Relaxed structures: P63/mmc Os(10-10) on Fm-3m TaN(100)

5 cells of Os(10-10) on 6 of TaN(100), with [2-423] along [01-3]; the film is strained by +1.7% and −3.5% in the plane and +0.6% along its normal. The learned potential PET-MAD placed the film on the substrate, for up to three pairs of terminations. DFT then relaxed up to 6 Å on each side of the interface, with the rest of the substrate held and the rest of the film rigid, and the same atoms of each slab alone.

The interface (N36Os50Ta36), relaxed in r2SCAN+rVV10:
122
Lattice="3.1032 6.2063 0 -6.2063 6.2063 0 0 0 38.4" pbc="T T F"
N -0.277 3.003 7.253
N -3.381 6.106 7.253
N -0.277 6.106 7.253
N 2.826 6.106 7.253
N -3.381 9.209 7.253
N -0.277 9.209 7.253
Ta -1.831 4.551 7.614
Ta 1.272 4.551 7.614
Ta -4.934 7.654 7.614
Ta -1.831 7.654 7.614
Ta 1.273 7.654 7.614
Ta -1.831 10.757 7.614
Ta -0.238 3.025 9.539
Ta -3.341 6.128 9.539
Ta -0.238 6.128 9.539
Ta 2.865 6.128 9.539
Ta -3.341 9.231 9.539
Ta -0.238 9.231 9.539
N -1.789 4.58 9.79
N 1.314 4.579 9.79
N -4.892 7.683 9.79
N -1.789 7.683 9.79
N 1.314 7.683 9.79
N -1.789 10.786 9.79
N -0.301 3.011 11.794
N -3.404 6.114 11.794
N -0.301 6.114 11.794
N 2.802 6.114 11.794
N -3.404 9.217 11.794
N -0.301 9.217 11.794
Ta -1.844 4.565 12.005
Ta 1.259 4.565 12.005
Ta -4.947 7.668 12.005
Ta -1.844 7.668 12.005
Ta 1.259 7.668 12.005
Ta -1.844 10.771 12.005
Ta -3.25 9.057 13.985
Ta -0.192 9.073 14.038
Ta -3.179 12.212 13.968
Ta -0.323 3.143 14.074
N 1.468 4.45 14.094
N -1.982 4.662 14.114
N -1.746 7.467 14.123
N 1.463 7.548 14.088
N -5.027 7.796 14.105
Ta -0.175 6.006 14.161
N -1.723 10.591 14.227
Ta -3.472 6.131 14.341
Ta 1.229 4.61 16.203
N 2.842 6.068 16.192
Ta -4.856 7.541 16.242
Ta 1.272 7.659 16.218
N -0.186 2.943 16.299
Ta -1.815 4.417 16.285
Ta -1.834 7.629 16.286
N -3.346 9.22 16.294
N -0.32 9.192 16.263
N -0.322 6.087 16.414
Ta -1.74 10.888 16.36
N -3.241 6.051 16.609
N 1.405 7.54 18.234
N 1.341 4.62 18.344
N -4.935 7.633 18.318
N -1.754 4.244 18.409
N -1.74 7.721 18.402
N -1.924 10.972 18.55
Ta -0.329 5.955 18.737
Ta -3.264 9.277 18.686
Ta -0.043 2.98 18.908
Ta -3.463 6.226 18.948
Ta 2.737 6.176 19.19
Ta 0.039 8.905 19.323
Os -1.709 10.379 20.839
Os -2.233 5.472 21.016
Os 0.216 6.75 21.04
Os -4.163 9.142 21.004
Os -0.485 1.798 21.094
Os -4.492 6.675 21.72
Os -0.076 4.251 21.757
Os 2.353 5.475 21.799
Os -1.978 7.952 21.806
Os -2.647 3.028 21.874
Os 0.794 2.359 23.397
Os -3.558 4.869 23.399
Os -1.039 6.094 23.405
Os 1.414 7.341 23.448
Os -2.92 9.831 23.366
Os -5.721 6.088 24.134
Os -3.228 7.338 24.128
Os -1.356 3.628 24.159
Os 1.118 4.839 24.159
Os -0.763 8.584 24.153
Os -2.306 5.478 25.748
Os -1.683 10.446 25.745
Os -0.435 1.753 25.751
Os 0.176 6.714 25.755
Os -4.157 9.197 25.754
Os -2.611 2.995 26.551
Os -0.129 4.236 26.551
Os 2.354 5.477 26.551
Os -4.473 6.719 26.551
Os -1.991 7.96 26.551
Os 0.802 2.374 28.156
Os -3.542 4.857 28.156
Os -1.06 6.098 28.156
Os 1.423 7.339 28.156
Os -2.921 9.822 28.156
Os -1.368 3.614 28.95
Os 1.114 4.856 28.95
Os -5.713 6.097 28.95
Os -3.23 7.338 28.95
Os -0.747 8.58 28.95
Os -0.436 1.755 30.516
Os -2.298 5.478 30.516
Os 0.185 6.72 30.516
Os -4.16 9.202 30.516
Os -1.677 10.444 30.516
Os -2.607 2.997 31.198
Os -0.125 4.239 31.198
Os 2.358 5.48 31.198
Os -4.469 6.721 31.198
Os -1.987 7.962 31.198

The strained slab of P63/mmc Os(10-10) alone (Os50), relaxed in r2SCAN+rVV10:
50
Lattice="3.1032 6.2063 0 -6.2063 6.2063 0 0 0 24" pbc="T T F"
Os -0.511 2.065 6.913
Os -2.373 5.789 6.913
Os 0.109 7.03 6.913
Os -4.235 9.513 6.913
Os -1.752 10.754 6.913
Os -2.683 3.306 7.629
Os -0.201 4.547 7.629
Os 2.282 5.789 7.629
Os -4.545 7.03 7.629
Os -2.063 8.271 7.629
Os 0.73 2.686 9.219
Os -3.614 5.168 9.219
Os -1.132 6.41 9.219
Os 1.351 7.651 9.219
Os -2.994 10.133 9.219
Os -1.442 3.927 9.987
Os 1.04 5.168 9.987
Os -5.787 6.41 9.987
Os -3.304 7.651 9.987
Os -0.821 8.892 9.987
Os -0.511 2.065 11.59
Os -2.373 5.789 11.59
Os 0.109 7.03 11.59
Os -4.235 9.512 11.59
Os -1.753 10.754 11.59
Os -2.684 3.306 12.39
Os -0.201 4.548 12.39
Os 2.281 5.789 12.39
Os -4.546 7.03 12.39
Os -2.063 8.271 12.39
Os 0.73 2.685 13.995
Os -3.615 5.168 13.995
Os -1.132 6.409 13.995
Os 1.351 7.651 13.995
Os -2.994 10.133 13.995
Os -1.441 3.926 14.789
Os 1.042 5.167 14.789
Os -5.785 6.409 14.789
Os -3.302 7.65 14.789
Os -0.82 8.891 14.789
Os -0.508 2.066 16.355
Os -2.37 5.79 16.355
Os 0.112 7.031 16.355
Os -4.232 9.514 16.355
Os -1.75 10.755 16.355
Os -2.68 3.309 17.037
Os -0.197 4.55 17.037
Os 2.285 5.791 17.037
Os -4.542 7.033 17.037
Os -2.059 8.274 17.037
